Relaxed structures from a DFT study of an O vacancy holding one H in amorphous In-Ga-Zn oxide (In:Ga:Zn = 10:1:1)

They can include metastable forms and reference structures, such as a clean host or a free molecule. Learned potentials proposed many of the starting structures, and made any amorphous part.

A periodic cell (Ga6HIn60O104Zn6, charge -1), relaxed in HSE06:
177
Lattice="13.4252 0 0 0 13.4252 0 0 0 13.4252" pbc="T T T"
In 10.374 3.283 0.241
O 11.446 12.462 0.175
O 5.858 0.366 0.284
O 12.322 3.991 0.339
In 0.351 2.492 0.495
O 0.83 6.424 0.489
In 9.05 6.034 0.606
O 1.945 0.386 0.715
O 9.93 1.386 0.899
O 3.267 9.318 0.888
In 2.662 7.271 0.97
O 11.031 6.87 1.093
In 3.983 13.244 1.161
In 6.246 2.332 1.388
O 3.762 5.544 1.429
O 1.008 11.001 1.44
In 7.25 12.739 1.543
O 4.18 1.988 1.631
In 3.041 3.641 1.555
In 12.838 5.511 1.614
O 9.329 4.329 1.705
In 5.766 5.89 1.714
In 12.419 10.504 1.74
O 10.448 9.679 1.759
In 5.43 9.864 1.869
In 11.159 0.175 2.018
O 13.007 1.338 2.087
O 1.052 3.789 2.105
O 5.43 11.969 2.267
H 7.881 6.712 2.392
O 6.058 4.066 2.528
O 5.53 7.741 2.566
O 9.021 12.451 2.62
In 0.984 13.155 2.592
O 7.191 1.093 2.709
O 7.344 9.746 2.817
In 2.304 10.049 2.803
O 2.851 12.227 2.864
O 2.23 7.796 2.972
In 11.055 7.813 2.996
O 12.455 12.214 2.958
O 12.685 9.037 3.202
Ga 7.431 7.978 3.323
In 9.231 10.482 3.286
O 12.591 6.352 3.456
O 4.262 9.85 3.709
In 0.266 2.728 3.76
In 9.562 4.66 3.82
O 1.694 1.252 3.938
O 11.789 3.618 3.908
O 9.328 8.34 4.008
In 8.624 0.731 4.088
O 10.712 0.692 4.081
Zn 5.353 4.011 4.322
In 3.898 7.82 4.326
In 4.194 11.98 4.446
In 0.559 7.941 4.462
O 1.566 9.743 4.702
O 3.644 3.309 4.845
O 4.5 5.857 4.813
O 4.605 0.59 5.046
O 0.872 4.279 5.035
O 10.211 11.122 4.986
O 8.969 2.68 5.067
O 6.936 7.705 5.097
In 11.687 12.51 5.054
Ga 3.061 1.593 5.162
Zn 10.958 2.377 5.2
In 12.472 5.21 5.291
O 6.8 4.571 5.481
O 0.193 12.514 5.492
In 2.671 5.028 5.618
O 2.23 7.133 5.692
O 8.02 13.19 5.788
O 5.609 11.52 5.877
O 12.949 7.075 6.049
In 8.763 8.015 6.124
O 2.876 11.945 6.148
O 12.338 1.555 6.307
In 6.088 9.585 6.294
In 6.122 0.23 6.45
Ga 7.871 3.415 6.402
In 5.906 6.235 6.396
O 4.598 8.159 6.377
O 8.078 9.87 6.413
In 1.105 10.815 6.392
O 11.193 4.208 6.597
O 10.424 7.091 6.616
In 9.077 11.595 6.717
O 2.112 1.603 6.77
O 12.841 9.684 6.917
In 0.47 0.381 7.115
O 6.817 2.118 7.25
Ga 11.913 8.139 7.268
O 10.878 12.381 7.5
In 2.767 7.907 7.555
O 8.618 4.513 7.689
O 2.782 5.09 7.714
O 7.096 7.376 7.814
In 3.95 11.356 7.782
In 12.067 2.852 7.93
O 0.248 4.154 7.907
In 10.433 5.56 8.002
O 2.362 9.884 8.049
Zn 11.981 10.883 8.223
O 0.404 12.039 8.21
O 5.278 13.008 8.235
In 1.97 3.051 8.276
O 5.712 4.876 8.263
O 10.571 9.346 8.263
O 5.663 10.152 8.352
O 8.344 12.032 8.657
O 12.241 7.004 8.777
O 0.221 1.653 8.974
O 3.793 2.423 8.99
In 5.936 2.843 9.006
O 10.703 1.703 9.058
In 0.554 5.726 9.074
In 7.573 5.693 9.096
O 4.154 7.349 9.159
Zn 6.549 11.782 9.199
In 9.87 13.229 9.219
O 1.496 7.546 9.358
In 4.004 5.259 9.452
In 6.009 8.439 9.51
O 11.053 4.265 9.617
O 3.169 12.029 9.645
O 9.44 6.597 9.66
In 4.033 0.46 9.78
In 1.337 11.081 9.803
In 9.739 8.764 10.009
O 12.732 10.273 10.083
O 7.635 3.782 10.201
O 2.091 4.526 10.28
O 5.829 1.301 10.369
In 9.513 2.901 10.386
In 13.145 8.257 10.501
In 12.381 1.335 10.594
O 7.727 9.09 10.645
O 6.468 6.529 10.696
In 3.083 8.145 10.823
O 11.302 12.939 10.781
O 8.758 0.854 10.866
O 4.766 4.083 11.021
In 11.051 5.813 11.046
O 13.212 6.054 11.091
O 4.734 9.351 11.062
O 6.34 11.859 11.149
O 1.559 9.435 11.343
O 2.958 1.085 11.435
Zn 3.182 2.994 11.408
O 11.21 7.88 11.351
O 9.979 10.288 11.72
O 10.883 2.225 11.846
O 0.876 12.034 11.792
In 6.913 0.645 11.934
In 6.573 4.419 11.932
In 12.077 11.305 11.887
Zn 7.352 7.536 12.032
In 7.967 10.713 12.104
Ga 5.048 10.845 12.089
O 0.193 1.384 12.197
In 1.44 5.377 12.2
Ga 1.63 0.224 12.321
O 9.713 4.866 12.325
O 2.998 6.773 12.307
In 10.047 0.24 12.544
O 3.681 11.768 12.904
O 7.096 2.691 12.95
O 2.1 3.547 13.024
In 1.94 10.577 13.069
O 8.264 12.589 13.055
O 8.742 7.92 13.22
In 10.66 8.737 13.244
O 12.525 9.725 13.182
O 6.91 5.852 13.409
O 6.296 10.194 13.355

A periodic cell (Ga6In60O105Zn6), relaxed in r2SCAN:
177
Lattice="13.4252 0 0 0 13.4252 0 0 0 13.4252" pbc="T T T"
In 10.504 3.384 0.127
O 6.34 10.546 0.054
O 11.442 12.396 0.145
O 5.697 0.367 0.208
O 6.978 5.795 0.222
O 1.924 0.596 0.311
O 12.512 3.874 0.363
In 0.52 2.287 0.677
O 0.761 6.288 0.709
O 10.12 1.466 0.86
In 9.056 6.089 0.876
In 2.545 7.357 0.917
O 3.387 9.392 0.857
O 11.098 6.886 1.016
In 3.768 13.335 1.107
O 0.959 10.882 1.271
In 6.075 2.304 1.366
In 12.332 10.589 1.379
In 7.096 12.695 1.417
O 3.71 5.702 1.453
In 3.087 3.76 1.626
O 10.353 9.759 1.632
O 4.026 1.952 1.722
O 9.611 4.245 1.838
In 12.729 5.349 1.822
In 5.706 5.859 1.825
In 5.391 9.908 1.89
In 11.224 0.152 2.004
O 1.157 3.595 2.311
O 5.251 12.042 2.325
O 13.165 1.182 2.41
O 8.932 12.507 2.51
O 7.099 1.058 2.602
O 5.674 3.981 2.594
O 5.66 7.741 2.672
In 2.266 10.126 2.69
O 8.777 7.039 2.781
O 2.183 7.94 2.913
In 10.833 7.903 2.883
O 7.327 9.837 2.933
O 12.315 12.015 2.909
O 2.649 12.347 2.865
O 12.556 9.188 3.099
In 9.218 10.652 3.311
Ga 7.404 8.053 3.397
In 0.77 13.024 3.434
O 12.457 6.565 3.514
In 10.104 3.297 3.609
O 12.022 3.955 3.588
O 4.156 9.903 3.711
O 10.584 1.162 3.781
In 8.539 0.691 3.98
In 0.27 2.7 4.034
In 0.538 7.95 4.308
In 3.898 7.86 4.303
In 4.204 12.105 4.341
Zn 5.25 4.024 4.486
O 10.122 9.122 4.478
O 1.116 10.019 4.486
In 12.079 10.59 4.625
O 1.591 1.188 4.694
O 4.441 5.895 4.82
O 8.679 2.697 4.936
O 10.381 11.846 4.926
O 4.633 0.682 5.086
O 0.815 4.401 5.144
O 7.175 7.824 5.212
Zn 11.446 0.083 5.325
O 3.637 3.363 5.331
In 12.408 5.383 5.295
O 13.265 12.414 5.311
O 6.762 4.707 5.473
Ga 3.153 1.633 5.627
O 2.232 7.359 5.559
In 2.6 5.165 5.749
O 8.006 13.263 5.742
O 5.446 11.541 5.923
O 12.542 1.572 5.998
O 2.729 12.107 6.018
O 13.11 7.184 6.099
O 8.087 10.184 6.089
In 9.003 8.38 6.268
In 6.172 0.334 6.444
Ga 7.84 3.532 6.352
In 5.965 6.388 6.396
O 10.467 7.006 6.425
O 4.656 8.192 6.364
In 6.155 9.636 6.366
In 1.157 10.768 6.39
O 11.136 4.277 6.47
O 12.569 9.823 6.598
In 9.151 11.779 6.691
In 0.629 0.326 6.876
Ga 11.889 8.117 7.173
O 6.826 2.22 7.251
O 2.41 1.312 7.369
In 12 2.789 7.622
In 2.793 7.867 7.584
In 3.947 11.467 7.633
O 10.863 12.544 7.63
O 8.583 4.534 7.726
O 2.554 5.714 7.78
O 7.105 7.62 7.896
O 2.387 9.905 7.913
O 0.22 4.062 8.021
In 10.417 5.588 7.974
O 10.346 9.306 7.977
O 0.385 11.991 8.006
Zn 11.95 11.022 8.128
O 5.682 5.074 8.232
O 5.264 13.14 8.181
O 5.616 10.246 8.374
O 8.253 12.073 8.598
O 12.168 7.046 8.699
O 13.409 1.509 8.838
O 3.808 2.983 8.828
O 10.568 1.816 8.872
In 1.693 2.826 8.854
In 5.942 2.99 8.978
In 0.531 5.818 9.011
In 7.518 5.829 9.091
Zn 6.465 11.871 9.19
In 9.705 13.347 9.241
O 4.161 7.41 9.262
In 3.838 0.715 9.385
In 3.885 5.221 9.4
O 1.394 7.696 9.418
O 3.106 12.179 9.467
O 10.973 4.342 9.627
O 9.388 6.684 9.601
In 5.95 8.545 9.589
In 1.321 11.153 9.697
In 9.676 8.847 9.887
O 12.65 10.315 9.883
In 9.37 3.003 10.19
O 7.51 3.904 10.21
O 1.924 4.53 10.315
O 5.521 1.477 10.373
In 12.197 1.528 10.512
In 13.125 8.345 10.62
O 7.7 9.173 10.653
O 8.576 0.981 10.751
O 2.416 1.476 10.76
O 6.498 6.558 10.825
O 11.16 13.084 10.785
In 3.038 8.192 10.857
In 10.959 5.877 11.054
O 13.112 6.137 11.102
O 6.312 11.956 11.12
O 4.662 4.3 11.157
O 11.106 7.962 11.227
O 4.711 9.425 11.185
O 1.555 9.599 11.255
Zn 3.199 3.134 11.528
O 9.959 10.392 11.561
O 0.778 12.166 11.58
O 10.67 2.341 11.72
In 11.991 11.377 11.699
In 6.749 0.745 11.846
Ga 1.434 0.438 11.98
In 6.524 4.556 12.002
Zn 7.51 7.541 12.003
In 7.974 10.827 12.054
Ga 5.048 10.971 12.127
O 13.378 1.526 12.172
In 1.194 5.318 12.314
O 2.701 6.834 12.309
In 9.992 0.341 12.528
O 9.672 5.023 12.454
O 3.638 11.913 12.82
O 6.936 2.732 12.941
O 12.499 9.681 12.874
In 1.931 10.75 12.938
O 8.225 12.731 12.982
O 2.128 3.57 13.107
In 10.606 8.716 13.156
O 8.686 7.997 13.293

A periodic cell (Ga6HIn60O104Zn6, charge +1), relaxed in r2SCAN:
177
Lattice="13.4252 0 0 0 13.4252 0 0 0 13.4252" pbc="T T T"
O 6.399 10.426 0.026
O 5.864 0.321 0.235
In 10.381 3.276 0.174
O 11.524 12.341 0.179
O 12.365 3.92 0.26
In 0.404 2.4 0.56
In 9.069 6.063 0.578
O 0.76 6.324 0.595
O 1.892 0.381 0.727
O 9.945 1.371 0.822
O 3.256 9.262 0.929
O 10.996 6.909 1.002
In 2.583 7.192 1.061
In 3.969 13.269 1.148
In 6.233 2.276 1.324
O 0.962 11.004 1.425
In 7.244 12.638 1.469
In 5.753 5.884 1.607
In 12.349 10.624 1.601
O 4.198 1.975 1.678
O 9.317 4.329 1.685
O 3.759 5.523 1.676
O 10.426 9.728 1.667
In 12.831 5.253 1.755
In 2.985 3.598 1.935
In 5.504 9.861 1.906
In 11.088 0.195 2.043
O 12.956 1.31 2.149
O 0.958 3.706 2.259
O 6.104 7.765 2.287
O 5.378 11.995 2.327
O 7.151 1.026 2.641
O 6.272 4.089 2.589
O 9.071 12.5 2.564
In 0.918 13.1 2.619
In 2.287 10.02 2.778
In 11.085 7.9 2.865
O 2.794 12.155 2.872
O 2.125 7.762 3.033
O 7.36 9.967 3.03
O 12.358 12.25 2.98
O 12.689 9.192 3.142
In 9.332 10.559 3.337
O 12.585 6.449 3.379
In 8.238 4.624 3.481
Ga 7.493 8.166 3.482
O 11.813 3.789 3.66
O 4.303 9.75 3.708
O 1.729 1.208 3.892
In 8.545 0.684 4.044
In 0.141 2.587 3.958
O 9.346 8.327 3.977
O 10.617 0.908 4.114
O 3.464 3.465 4.315
Zn 5.204 4.257 4.261
In 0.399 7.997 4.433
In 4.218 12.038 4.363
In 3.536 7.962 4.623
Zn 10.636 2.777 4.781
O 8.65 2.866 4.808
O 1.78 9.595 4.795
O 4.67 0.672 4.915
Ga 3.165 1.721 4.934
O 4.313 5.957 4.939
O 10.312 11.328 4.976
O 0.696 4.294 5.135
In 11.771 12.807 5.131
In 12.289 5.278 5.155
O 6.882 7.782 5.19
O 0.288 12.294 5.349
O 6.741 4.699 5.412
In 2.494 5.029 5.676
O 12.27 7.309 5.731
O 8.005 13.268 5.836
O 12.753 1.39 5.853
O 1.877 7.11 5.886
O 5.463 11.53 5.917
H 9.043 5.629 6.075
O 9.761 6.281 6.115
In 6.074 9.59 6.233
O 8.077 9.986 6.175
In 8.826 8.116 6.34
O 2.813 12.194 6.253
In 6.062 0.251 6.438
Ga 7.708 3.407 6.365
O 11.184 3.939 6.419
In 1.2 10.725 6.413
In 5.792 6.34 6.469
O 4.478 8.19 6.53
O 2.308 1.882 6.584
In 9.121 11.649 6.666
In 1.048 0.237 6.775
O 6.652 2.161 7.182
O 12.969 9.646 7.162
Ga 12.004 8.143 7.344
O 10.983 12.382 7.479
In 12.282 2.539 7.551
O 8.609 4.367 7.643
In 2.651 7.832 7.744
O 2.748 5.146 7.773
O 7.129 7.418 7.836
O 10.278 8.813 7.832
In 4.009 11.378 7.787
O 0.201 4.088 7.979
In 10.534 5.322 7.962
O 2.432 9.891 8.064
O 5.689 4.908 8.238
Zn 12.253 11.126 8.215
O 0.581 12.093 8.155
O 5.734 10.148 8.326
O 5.347 13.015 8.266
In 1.962 3.024 8.366
O 12.148 6.68 8.474
O 8.477 11.887 8.668
O 0.366 1.527 8.805
O 10.84 1.674 8.88
O 3.803 2.381 9
In 5.908 2.846 9.031
In 7.595 5.658 9.05
In 0.501 5.677 9.184
Zn 6.641 11.767 9.161
In 9.946 13.209 9.196
O 4.131 7.332 9.268
In 3.991 5.226 9.525
O 9.467 6.506 9.548
O 1.398 7.545 9.503
In 6.007 8.443 9.518
O 11.082 4.202 9.668
O 3.287 11.971 9.719
In 1.429 11.055 9.791
In 4.085 0.438 9.856
In 9.714 8.665 9.867
O 12.781 10.253 10.016
O 7.653 3.743 10.137
In 9.554 2.837 10.251
O 5.877 1.305 10.392
O 2.064 4.478 10.367
In 12.473 1.433 10.466
O 7.768 9.07 10.595
O 8.815 0.826 10.742
O 6.482 6.496 10.667
O 11.407 12.982 10.738
In 11.028 5.774 11.037
In 3.166 8.083 10.991
In 13.248 8.349 10.987
O 4.799 4.028 11.05
O 6.396 11.853 11.105
O 13.178 6.101 11.182
O 11.165 7.866 11.218
O 4.837 9.307 11.197
O 1.666 9.445 11.4
O 3.024 1.076 11.522
Zn 3.239 2.982 11.614
O 10.045 10.29 11.581
O 10.908 2.206 11.765
In 12.131 11.312 11.8
O 0.915 12.016 11.773
In 7.001 0.61 11.909
In 6.664 4.365 11.902
Zn 7.355 7.497 11.997
In 8.04 10.707 12.045
O 0.218 1.417 12.141
Ga 5.119 10.894 12.115
Ga 1.622 0.227 12.306
O 9.661 4.877 12.319
In 1.369 5.268 12.316
O 2.978 6.671 12.427
In 10.156 0.232 12.48
O 7.197 2.646 12.943
O 3.727 11.781 12.932
O 12.597 9.574 12.969
O 8.357 12.602 12.989
In 10.623 8.736 13.149
In 2.003 10.609 13.105
O 2.161 3.513 13.208
O 8.668 7.99 13.219
O 6.947 5.819 13.365

A periodic cell (Ga6HIn60O104Zn6, charge +1), relaxed in HSE06:
177
Lattice="13.4252 0 0 0 13.4252 0 0 0 13.4252" pbc="T T T"
O 6.391 10.324 0.015
O 5.857 0.334 0.238
In 10.413 3.288 0.182
O 11.501 12.368 0.166
O 12.389 3.875 0.332
In 0.428 2.367 0.561
In 9.084 6.061 0.55
O 0.752 6.218 0.642
O 1.926 0.378 0.712
O 9.968 1.385 0.819
O 3.047 9.203 0.862
O 10.959 6.963 0.996
In 2.528 7.16 1.059
In 3.989 13.237 1.14
In 6.214 2.312 1.325
O 0.953 11.054 1.435
In 7.277 12.73 1.475
O 3.789 5.533 1.621
In 5.778 5.919 1.619
In 12.358 10.621 1.609
O 4.198 1.977 1.679
O 9.329 4.336 1.657
O 10.437 9.754 1.68
In 3.019 3.618 1.851
In 12.889 5.147 1.857
In 11.112 0.207 2.025
In 5.657 9.892 1.98
O 12.995 1.284 2.149
O 1.025 3.637 2.277
O 6.184 7.775 2.305
O 5.451 12.004 2.322
O 7.195 1.1 2.617
O 6.263 4.115 2.577
O 9.072 12.526 2.573
In 0.946 13.084 2.586
In 2.298 10 2.73
O 2.835 12.146 2.843
In 11.098 7.891 2.853
O 12.355 12.256 2.972
O 2.14 7.715 3.052
O 12.708 9.161 3.117
O 7.428 9.935 3.121
In 9.37 10.585 3.332
In 8.249 4.714 3.45
O 12.571 6.428 3.396
Ga 7.576 8.113 3.525
O 4.292 9.731 3.626
O 11.898 3.777 3.672
O 1.723 1.142 3.95
In 8.562 0.737 4.032
In 0.192 2.557 3.984
O 9.415 8.348 4.017
O 10.627 0.934 4.094
Zn 5.221 4.251 4.266
O 3.491 3.447 4.377
In 0.422 7.979 4.408
In 4.193 12.022 4.38
In 3.547 7.972 4.618
Zn 10.648 2.813 4.763
O 8.666 2.916 4.797
O 1.778 9.596 4.755
O 4.662 0.641 4.933
O 4.337 5.979 4.927
Ga 3.17 1.706 4.956
O 10.285 11.375 4.986
O 0.753 4.286 5.124
In 11.76 12.822 5.095
In 12.36 5.261 5.192
O 6.938 7.799 5.236
O 6.719 4.699 5.445
O 0.239 12.26 5.374
In 2.542 5.037 5.666
O 12.371 7.276 5.767
O 7.975 13.287 5.779
O 12.75 1.385 5.873
O 1.923 7.115 5.898
O 5.449 11.492 5.906
H 9.083 5.677 6.014
O 9.787 6.321 6.16
O 2.795 12.146 6.214
In 6.102 9.587 6.289
O 8.091 9.998 6.318
In 6.062 0.254 6.438
Ga 7.713 3.424 6.361
O 11.207 3.95 6.419
In 8.853 8.143 6.378
In 1.181 10.697 6.391
In 5.813 6.349 6.461
O 4.495 8.202 6.512
O 2.307 1.814 6.61
In 1.028 0.206 6.749
In 9.093 11.714 6.665
O 6.667 2.162 7.18
O 12.963 9.639 7.173
Ga 12.023 8.122 7.356
O 10.939 12.388 7.516
In 12.27 2.53 7.568
O 8.603 4.378 7.65
O 2.762 5.055 7.749
In 2.66 7.858 7.737
In 3.986 11.376 7.766
O 7.1 7.416 7.864
O 10.302 8.786 7.869
O 0.192 4.078 7.974
In 10.516 5.314 7.964
O 2.416 9.896 8.043
O 0.575 12.093 8.14
O 5.691 4.903 8.25
Zn 12.239 11.136 8.194
O 5.312 13.009 8.233
In 1.949 3.006 8.337
O 5.692 10.145 8.354
O 12.134 6.659 8.487
O 8.403 12.028 8.632
O 0.333 1.545 8.837
O 10.821 1.693 8.898
O 3.793 2.391 9.004
In 5.909 2.845 9.02
In 7.583 5.657 9.057
In 0.486 5.655 9.183
Zn 6.599 11.772 9.182
In 9.922 13.242 9.214
O 4.097 7.314 9.267
In 3.969 5.205 9.491
O 1.371 7.528 9.453
In 5.985 8.431 9.528
O 9.448 6.508 9.562
O 11.058 4.219 9.671
O 3.248 12.002 9.67
In 4.07 0.447 9.823
In 1.409 11.075 9.777
In 9.69 8.646 9.884
O 12.765 10.279 10.02
O 7.647 3.75 10.154
O 5.882 1.275 10.347
In 9.553 2.859 10.28
O 2.04 4.483 10.358
In 12.46 1.426 10.487
O 7.754 9.082 10.584
O 6.477 6.499 10.67
O 11.377 12.99 10.748
O 8.807 0.858 10.784
In 13.239 8.358 10.905
O 4.776 4.042 11.03
In 11.027 5.802 11.015
In 3.133 8.069 10.987
O 6.369 11.821 11.133
O 13.17 6.111 11.171
O 11.177 7.891 11.206
O 4.805 9.273 11.194
O 1.638 9.445 11.347
O 3.025 1.066 11.498
Zn 3.21 2.981 11.569
O 10.015 10.29 11.603
O 10.915 2.215 11.77
In 12.098 11.319 11.803
O 0.911 12.017 11.765
In 6.971 0.635 11.907
In 6.618 4.392 11.887
Zn 7.325 7.517 12.008
O 0.227 1.403 12.145
In 8.02 10.712 12.056
Ga 5.103 10.839 12.141
Ga 1.634 0.22 12.295
O 9.719 4.882 12.319
In 1.334 5.257 12.309
O 2.898 6.673 12.411
In 10.135 0.246 12.487
O 7.106 2.668 12.924
O 12.578 9.618 12.988
O 3.712 11.722 12.958
O 8.328 12.617 12.989
In 1.939 10.594 13.083
O 2.15 3.508 13.185
O 8.685 7.975 13.188
In 10.623 8.748 13.155
O 6.942 5.819 13.361

A periodic cell (Ga6HIn60O104Zn6, charge +1), relaxed in r2SCAN:
177
Lattice="13.4252 0 0 0 13.4252 0 0 0 13.4252" pbc="T T T"
O 6.359 10.485 0.094
In 10.232 3.383 0.232
O 11.467 12.465 0.169
O 5.908 0.282 0.295
O 12.238 3.96 0.329
In 0.332 2.492 0.475
O 0.701 6.305 0.612
O 1.908 0.439 0.677
O 9.855 1.432 0.814
O 3.149 9.291 0.933
In 8.909 6.267 0.978
In 2.521 7.199 1.035
O 10.983 6.929 1.097
In 3.925 13.199 1.186
In 6.201 2.191 1.29
In 7.145 12.292 1.255
O 0.971 11.159 1.36
O 3.653 5.454 1.548
In 5.626 5.889 1.562
In 12.353 10.738 1.595
O 4.186 1.897 1.684
In 12.788 5.261 1.833
O 10.463 9.766 1.814
In 11.159 0.313 1.948
In 2.966 3.529 1.853
O 9.268 4.389 1.889
In 5.35 9.828 1.985
O 12.981 1.375 2.076
O 0.956 3.728 2.21
O 6.161 4.088 2.45
O 5.367 11.974 2.362
In 0.932 13.152 2.518
O 5.423 7.673 2.618
O 8.675 12.325 2.61
In 11.414 8.05 2.8
In 2.094 10.005 2.797
O 7.428 1.732 2.887
O 7.342 9.524 2.883
O 2.77 12.173 2.873
O 2.231 7.727 3.031
O 13.11 9.214 2.975
O 12.382 12.328 2.958
Ga 7.319 7.676 3.186
In 8.092 3.687 3.403
In 9.145 10.406 3.432
O 12.641 6.481 3.503
O 11.854 3.812 3.714
O 4.188 9.853 3.75
O 10.554 0.813 3.927
O 1.707 1.198 3.855
In 0.193 2.627 3.92
In 8.514 0.45 4.062
Zn 5.24 4.074 4.204
H 9.386 7.615 4.201
O 3.47 3.382 4.282
O 9.936 8.41 4.274
In 3.885 7.81 4.36
In 0.628 7.896 4.499
In 4.07 11.989 4.459
O 1.734 9.645 4.828
Ga 3.118 1.665 4.94
Zn 10.835 2.607 4.854
O 4.533 5.791 4.893
O 10.19 11.408 4.908
O 4.638 0.638 4.952
O 8.9 2.625 5.091
O 0.802 4.249 5.142
O 7.313 7.439 5.067
In 11.708 12.813 5.059
O 6.903 4.402 5.199
In 12.39 5.254 5.266
O 0.199 12.368 5.432
In 2.629 4.989 5.607
O 12.499 1.507 5.741
O 2.294 7.088 5.722
O 8.079 9.931 5.939
O 7.934 13.136 5.866
O 5.39 11.515 5.97
O 13.069 7.024 6.119
In 6.055 6.219 6.319
O 4.726 8.104 6.345
In 6.11 9.612 6.265
O 2.716 12.205 6.291
Ga 7.861 3.364 6.447
In 1.062 10.701 6.419
In 6.046 0.268 6.474
O 11.181 4.051 6.509
O 10.474 6.876 6.533
O 2.206 1.836 6.557
In 8.851 8.117 6.584
In 9.116 11.533 6.716
In 0.983 0.198 6.889
O 12.724 9.644 6.937
Ga 11.905 8.033 7.206
O 6.766 2.137 7.28
In 12.228 2.564 7.542
O 10.914 12.407 7.469
O 8.604 4.557 7.609
In 2.811 7.846 7.584
O 2.761 5.048 7.712
O 7.164 7.457 7.829
In 3.957 11.363 7.775
O 0.164 4.067 8.012
In 10.518 5.426 8.03
O 10.198 9.203 7.983
O 2.413 9.849 7.992
O 5.745 4.922 8.15
Zn 12.066 10.992 8.164
O 0.458 11.996 8.166
In 1.96 3.028 8.306
O 5.717 10.138 8.342
O 5.299 13.005 8.275
O 0.322 1.484 8.732
O 8.415 11.887 8.682
O 12.215 7.028 8.784
O 10.814 1.707 8.892
O 3.806 2.355 8.917
In 5.904 2.858 9.063
In 0.512 5.684 9.119
In 7.596 5.7 9.08
O 4.175 7.351 9.201
Zn 6.586 11.779 9.176
In 9.9 13.218 9.175
In 4.012 5.243 9.424
O 1.515 7.496 9.374
O 9.443 6.587 9.643
In 6.005 8.451 9.557
O 11.018 4.293 9.729
O 3.214 11.969 9.687
In 4.042 0.434 9.826
In 1.353 11.056 9.794
In 9.764 8.74 9.949
O 12.673 10.243 9.973
O 7.656 3.775 10.15
In 9.537 2.859 10.246
O 2.107 4.491 10.324
O 5.833 1.288 10.405
In 12.429 1.431 10.443
In 13.143 8.23 10.505
O 7.748 9.06 10.625
O 8.786 0.856 10.719
O 6.482 6.505 10.682
O 11.361 12.999 10.727
O 4.835 4.022 10.942
In 3.088 8.097 10.897
O 13.174 6.04 11.124
O 6.344 11.837 11.124
In 10.97 5.796 11.189
O 4.773 9.307 11.204
O 11.185 7.882 11.334
O 1.541 9.424 11.309
O 2.954 1.117 11.442
Zn 3.183 3.033 11.494
O 10.037 10.308 11.588
O 0.864 12.038 11.743
O 10.869 2.279 11.781
In 12.073 11.314 11.789
In 6.986 0.613 11.894
In 6.656 4.415 11.917
Zn 7.475 7.438 11.988
In 8.018 10.672 11.998
O 0.177 1.433 12.103
Ga 5.06 10.883 12.118
Ga 1.595 0.247 12.28
In 1.349 5.317 12.292
O 2.926 6.731 12.392
In 10.122 0.306 12.458
O 9.556 5.058 12.542
O 7.153 2.652 12.922
O 3.672 11.776 12.922
O 8.355 12.576 12.903
In 1.919 10.571 13.049
O 2.118 3.521 13.13
O 12.512 9.747 13.12
In 10.645 8.751 13.216
O 8.662 8.099 13.255
O 6.879 5.892 13.375
